Relaxed surfaces of MgTiAu2 (Fm-3m)

Miller indices refer to the conventional cell with roughly a = 6.5 Å. A slab's termination, or an adsorbate's site, needn't be the most stable one. Unless it was free, the lattice is the bulk crystal's, which may come from another functional.

A (110) slab (8 Au, 4 Mg and 4 Ti atoms), relaxed in RPBE:
16
Lattice="4.6717 0 0 0 6.6068 0 0 0 21.7076" pbc="T T F"
Mg 0 0 7.26
Au 2.336 1.762 7.442
Au 2.336 4.844 7.442
Ti 0 3.303 7.451
Ti 2.336 0 9.605
Au 0 1.643 9.656
Au 0 4.963 9.656
Mg 2.336 3.303 9.775
Mg 0 0 11.932
Au 2.336 1.66 12.052
Ti 0 3.303 12.103
Au 2.336 4.947 12.052
Ti 2.336 0 14.257
Au 0 1.541 14.265
Au 0 5.066 14.265
Mg 2.336 3.303 14.447

A (110) slab with C added as an adsorbate (16 Au, 1 C, 8 Mg and 8 Ti atoms), relaxed in RPBE with the first 16 atoms held:
33
Lattice="4.6717 6.6068 0 -4.6717 6.6068 0 0 0 21.7076" pbc="T T F"
Mg 0 0 6.01
Mg 0 6.607 6.01
Ti 0 3.303 6.201
Au -2.336 4.844 6.192
Au 2.336 4.844 6.192
Au -2.336 8.369 6.192
Au 2.336 8.369 6.192
Ti 0 9.91 6.201
Au 0 1.643 8.406
Au 0 4.963 8.406
Ti -2.336 6.607 8.355
Ti 2.336 6.607 8.355
Au 0 8.25 8.406
Au 0 11.57 8.406
Mg -2.336 3.303 8.525
Mg 2.336 3.303 8.525
Mg 0 0 10.727
Au -2.326 4.985 10.72
Au 2.326 4.985 10.72
Au -2.326 8.229 10.72
Au 2.326 8.229 10.72
Ti 0 3.262 10.815
Mg 0 6.607 10.76
Ti 0 9.951 10.815
Ti -2.035 6.607 12.959
Ti 2.035 6.607 12.959
Au 0 1.483 13.068
Mg -2.336 3.303 13.114
Mg 2.336 3.303 13.114
Au 0 11.731 13.068
Au 0 4.471 13.236
C 0 6.607 13.202
Au 0 8.743 13.236

A (110) slab with C added as an adsorbate (16 Au, 1 C, 8 Mg and 8 Ti atoms), relaxed in RPBE with the first 16 atoms held:
33
Lattice="4.6717 6.6068 0 -4.6717 6.6068 0 0 0 21.7076" pbc="T T F"
Mg 0 0 6.01
Mg 0 6.607 6.01
Ti 0 3.303 6.201
Au -2.336 4.844 6.192
Au 2.336 4.844 6.192
Au -2.336 8.369 6.192
Au 2.336 8.369 6.192
Ti 0 9.91 6.201
Au 0 1.643 8.406
Au 0 4.963 8.406
Ti -2.336 6.607 8.355
Ti 2.336 6.607 8.355
Au 0 8.25 8.406
Au 0 11.57 8.406
Mg -2.336 3.303 8.525
Mg 2.336 3.303 8.525
Mg 0 0.068 10.729
Au -2.395 4.988 10.748
Au 2.395 4.988 10.748
Mg 0 6.539 10.729
Au -2.276 8.225 10.748
Au 2.276 8.225 10.748
Ti 0 9.91 10.859
Ti 0 3.304 11.035
C 0 3.302 13.018
Ti -2.336 6.607 12.99
Ti 2.336 6.607 12.99
Au 0 8.196 13.006
Au 0 11.623 13.006
Mg -2.331 3.303 13.134
Mg 2.331 3.303 13.134
Au 0 1.262 13.452
Au 0 5.342 13.45

A (110) slab (16 Au, 8 Mg and 8 Ti atoms), relaxed in RPBE with the first 16 atoms held:
32
Lattice="4.6717 6.6068 0 -4.6717 6.6068 0 0 0 21.7076" pbc="T T F"
Mg 0 0 6.01
Mg 0 6.607 6.01
Ti 0 3.303 6.201
Au -2.336 4.844 6.192
Au 2.336 4.844 6.192
Au -2.336 8.369 6.192
Au 2.336 8.369 6.192
Ti 0 9.91 6.201
Au 0 1.643 8.406
Au 0 4.963 8.406
Ti -2.336 6.607 8.355
Ti 2.336 6.607 8.355
Au 0 8.25 8.406
Au 0 11.57 8.406
Mg -2.336 3.303 8.525
Mg 2.336 3.303 8.525
Mg 0 0 10.683
Mg 0 6.607 10.679
Au -2.331 4.939 10.81
Au 2.331 4.939 10.81
Au -2.331 8.274 10.81
Au 2.331 8.274 10.81
Ti 0 3.299 10.855
Ti 0 9.914 10.855
Au 0 1.537 13.016
Au 0 5.075 13.008
Ti -2.338 6.607 13.01
Ti 2.338 6.607 13.01
Au 0 8.138 13.008
Au 0 11.677 13.016
Mg -2.336 3.303 13.206
Mg 2.336 3.303 13.206
